Relaxed point defects in YNi4Ge2 (P42/mnm)

Each is one defect in a periodic cell, named by the atoms that it adds and removes. Nearby atoms may have rearranged, and its site needn't be the most stable one. Unless it was free, the lattice is the bulk crystal's, which may come from another functional.

One interstitial H atom (Ge8HNi16Y4), relaxed in r2SCAN with the lattice free:
29
Lattice="0 0 -7.4201 -7.2834 0 18.5501 0 7.2834 -18.5501" pbc="T T T"
Y -0.045 7.24 -22.265
Y -0.027 7.241 -18.555
Ni -0.656 4.815 -16.67
Ni -2.548 6.628 -16.677
Ge -2.072 5.196 -14.824
Ni -0.659 4.738 -12.974
Ni -2.565 6.613 -12.992
Ni -1.252 2.979 -11.148
Ge -2.099 5.237 -11.128
Ni -4.306 6.128 -11.116
H -0.036 3.599 -10.199
Ni -1.175 2.976 -7.424
Ni -4.291 6.111 -7.43
Ge -1.633 1.564 -5.574
Y -3.678 3.59 -5.553
Ge -5.682 5.662 -5.56
Ge -5.723 5.634 -1.864
Ge -1.674 1.536 -1.85
Y -3.678 3.608 -1.842
Ni -3.05 1.07 0.014
Ni -6.104 4.219 -0.018
Ni -3.065 1.087 3.7
Ge -5.284 2.002 3.726
Ni -6.18 4.221 3.706
Ni -4.791 0.585 5.558
Ni -6.697 2.46 5.576
Ge -5.257 1.961 7.422
Ni -4.808 0.57 9.293
Ni -6.7 2.383 9.3
